Relaxed structures: TaAgS2

Films of TaAgS2 with (10-10) faces were cut to different thicknesses. Each has the bulk's composition, and bare surfaces. Indices refer to the conventional cell of the ordered crystal (P63/mmc). The in-plane lattice was held at the bulk's, and all atoms relaxed.

TaAgS2 (P63/mmc), relaxed in r2SCAN:
{"group": "P6_3/mmc", "cell": {"a": 3.322, "c": 15.809}, "sites": [["Ag", "2a", 0, 0, 0], ["S", "4e", 0, 0, 0.152], ["Ta", "2c", "1/3", "2/3", 0.25]]}

TaAgS2 (P63/mmc), relaxed in PBEsol:
{"group": "P6_3/mmc", "cell": {"a": 3.273, "c": 15.727}, "sites": [["Ag", "2a", 0, 0, 0], ["S", "4e", 0, 0, 0.151], ["Ta", "2c", "1/3", "2/3", 0.25]]}

The (10-10) surface of TaAgS2 (P63/mmc), 5.7 Å film, relaxed in r2SCAN:
16
Lattice="3.3224 0 0 0 15.8079 0 0 0 17.7292" pbc="T T F"
Ta 0 3.952 7.015
S 1.661 10.394 7.139
S 1.661 13.318 7.139
S 1.661 2.255 7.535
S 1.661 5.649 7.535
Ag 1.661 8.073 7.671
Ag 1.661 15.639 7.671
Ta 0 11.856 8.266
Ta 1.661 3.952 9.464
Ag 0 0.169 10.059
Ag 0 7.735 10.059
S 0 10.159 10.194
S 0 13.553 10.194
S 0 2.49 10.591
S 0 5.414 10.591
Ta 1.661 11.856 10.714

The (10-10) surface of TaAgS2 (P63/mmc), 5.7 Å film, relaxed in PBEsol:
16
Lattice="3.2732 0 0 0 15.7265 0 0 0 17.7292" pbc="T T F"
Ta 0 3.932 6.977
S 1.637 10.338 7.182
S 1.637 13.252 7.182
S 1.637 2.23 7.524
S 1.637 5.633 7.524
Ag 1.637 8.031 7.693
Ag 1.637 15.559 7.693
Ta 0 11.795 8.31
Ta 1.637 3.932 9.419
Ag 0 0.168 10.036
Ag 0 7.696 10.036
S 0 10.093 10.205
S 0 13.496 10.205
S 0 2.475 10.548
S 0 5.389 10.548
Ta 1.637 11.795 10.752

The (10-10) surface of TaAgS2 (P63/mmc), 8.5 Å film, relaxed in r2SCAN:
24
Lattice="3.3224 0 0 0 15.8079 0 0 0 20.5668" pbc="T T F"
Ta 0 3.952 6.754
S 1.661 2.278 7.317
S 1.661 5.626 7.317
S 1.661 10.36 7.311
S 1.661 13.352 7.311
Ag 1.661 8.017 7.807
Ag 1.661 15.695 7.807
Ta 0 11.856 8.346
Ta 1.661 3.952 9.272
Ag 0 0 10.283
S 0 2.432 10.286
S 0 5.471 10.286
Ag 0 7.904 10.283
S 0 10.336 10.28
S 0 13.375 10.28
Ta 1.661 11.856 11.295
Ta 0 3.952 12.221
Ag 1.661 0.113 12.76
Ag 1.661 7.791 12.76
S 1.661 10.182 13.249
S 1.661 13.53 13.249
S 1.661 2.456 13.256
S 1.661 5.448 13.256
Ta 0 11.856 13.813

The (10-10) surface of TaAgS2 (P63/mmc), 8.5 Å film, relaxed in PBEsol:
24
Lattice="3.2732 0 0 0 15.7265 0 0 0 20.5668" pbc="T T F"
Ta 0 3.932 6.795
S 1.637 10.3 7.341
S 1.637 13.29 7.341
S 1.637 2.247 7.375
S 1.637 5.616 7.375
Ag 1.637 7.981 7.869
Ag 1.637 15.609 7.869
Ta 0 11.795 8.372
Ta 1.637 3.932 9.271
Ag 0 0 10.283
S 0 2.401 10.288
S 0 5.462 10.288
Ag 0 7.863 10.283
S 0 10.264 10.278
S 0 13.326 10.278
Ta 1.637 11.795 11.296
Ta 0 3.932 12.195
Ag 1.637 0.118 12.698
Ag 1.637 7.745 12.698
S 1.637 2.437 13.225
S 1.637 5.426 13.225
S 1.637 10.111 13.192
S 1.637 13.479 13.192
Ta 0 11.795 13.772

The (10-10) surface of TaAgS2 (P63/mmc), 11.4 Å film, relaxed in r2SCAN:
32
Lattice="3.3224 0 0 0 15.8079 0 0 0 23.4043" pbc="T T F"
Ta 0 3.952 6.77
S 1.661 2.272 7.337
S 1.661 5.632 7.337
S 1.661 10.359 7.281
S 1.661 13.352 7.281
Ag 1.661 8.029 7.819
Ag 1.661 15.683 7.819
Ta 0 11.856 8.316
Ta 1.661 3.952 9.249
S 0 10.317 10.238
S 0 13.395 10.238
S 0 2.424 10.282
S 0 5.48 10.282
Ag 0 0.004 10.366
Ag 0 7.9 10.366
Ta 1.661 11.856 11.189
Ta 0 3.952 12.215
Ag 1.661 7.908 13.038
Ag 1.661 15.804 13.038
S 1.661 10.328 13.122
S 1.661 13.383 13.122
S 1.661 2.413 13.166
S 1.661 5.491 13.166
Ta 0 11.856 14.155
Ta 1.661 3.952 15.088
Ag 0 0.125 15.586
Ag 0 7.779 15.586
S 0 2.455 16.123
S 0 5.449 16.123
S 0 10.176 16.067
S 0 13.536 16.067
Ta 1.661 11.856 16.635

The (10-10) surface of TaAgS2 (P63/mmc), 11.4 Å film, relaxed in PBEsol:
32
Lattice="3.2732 0 0 0 15.7265 0 0 0 23.4043" pbc="T T F"
Ta 0 3.932 6.825
S 1.637 10.294 7.336
S 1.637 13.295 7.336
S 1.637 2.243 7.405
S 1.637 5.62 7.405
Ag 1.637 7.988 7.913
Ag 1.637 15.602 7.913
Ta 0 11.795 8.364
Ta 1.637 3.932 9.281
S 0 2.396 10.3
S 0 5.467 10.3
S 0 10.248 10.258
S 0 13.342 10.258
Ag 0 0.005 10.417
Ag 0 7.858 10.417
Ta 1.637 11.795 11.201
Ta 0 3.932 12.203
Ag 1.637 7.868 12.987
Ag 1.637 15.721 12.987
S 1.637 2.385 13.146
S 1.637 5.479 13.146
S 1.637 10.259 13.105
S 1.637 13.33 13.105
Ta 0 11.795 14.123
Ta 1.637 3.932 15.04
Ag 0 0.124 15.491
Ag 0 7.739 15.491
S 0 10.106 15.999
S 0 13.484 15.999
S 0 2.431 16.068
S 0 5.432 16.068
Ta 1.637 11.795 16.579

The (10-10) surface of TaAgS2 (P63/mmc), 14.2 Å film, relaxed in r2SCAN:
40
Lattice="3.3224 0 0 0 15.8079 0 0 0 26.2419" pbc="T T F"
Ta 0 3.952 6.746
S 1.661 2.276 7.314
S 1.661 5.628 7.314
S 1.661 10.363 7.261
S 1.661 13.349 7.261
Ag 1.661 8.029 7.764
Ag 1.661 15.683 7.764
Ta 0 11.856 8.302
Ta 1.661 3.952 9.237
S 0 10.32 10.228
S 0 13.392 10.228
Ag 0 -0.001 10.296
S 0 2.421 10.261
S 0 5.483 10.261
Ag 0 7.905 10.296
Ta 1.661 11.856 11.198
Ta 0 3.952 12.193
Ag 1.661 0 13.121
S 1.661 2.399 13.133
S 1.661 5.505 13.133
Ag 1.661 7.904 13.121
S 1.661 10.303 13.109
S 1.661 13.409 13.109
Ta 0 11.856 14.049
Ta 1.661 3.952 15.044
Ag 0 0.001 15.946
Ag 0 7.903 15.946
S 0 2.416 16.014
S 0 5.488 16.014
S 0 10.325 15.981
S 0 13.387 15.981
Ta 1.661 11.856 17.005
Ta 0 3.952 17.94
Ag 1.661 0.125 18.478
Ag 1.661 7.779 18.478
S 1.661 10.18 18.928
S 1.661 13.532 18.928
S 1.661 2.459 18.981
S 1.661 5.445 18.981
Ta 0 11.856 19.496

The (10-10) surface of TaAgS2 (P63/mmc), 14.2 Å film, relaxed in PBEsol:
40
Lattice="3.2732 0 0 0 15.7265 0 0 0 26.2419" pbc="T T F"
Ta 0 3.932 6.823
S 1.637 10.3 7.334
S 1.637 13.29 7.334
S 1.637 2.247 7.402
S 1.637 5.616 7.402
Ag 1.637 7.989 7.876
Ag 1.637 15.601 7.876
Ta 0 11.795 8.372
Ta 1.637 3.932 9.292
S 0 2.394 10.303
S 0 5.469 10.303
S 0 10.25 10.27
S 0 13.34 10.27
Ag 0 0.001 10.373
Ag 0 7.862 10.373
Ta 1.637 11.795 11.227
Ta 0 3.932 12.207
Ag 1.637 0 13.121
S 1.637 2.37 13.133
S 1.637 5.493 13.133
Ag 1.637 7.863 13.121
S 1.637 10.233 13.108
S 1.637 13.356 13.108
Ta 0 11.795 14.035
Ta 1.637 3.932 15.015
Ag 0 -0.001 15.869
Ag 0 7.864 15.869
S 0 10.257 15.939
S 0 13.333 15.939
S 0 2.387 15.972
S 0 5.477 15.972
Ta 1.637 11.795 16.949
Ta 0 3.932 17.87
Ag 1.637 0.125 18.366
Ag 1.637 7.738 18.366
S 1.637 10.11 18.84
S 1.637 13.48 18.84
S 1.637 2.437 18.908
S 1.637 5.426 18.908
Ta 0 11.795 19.419
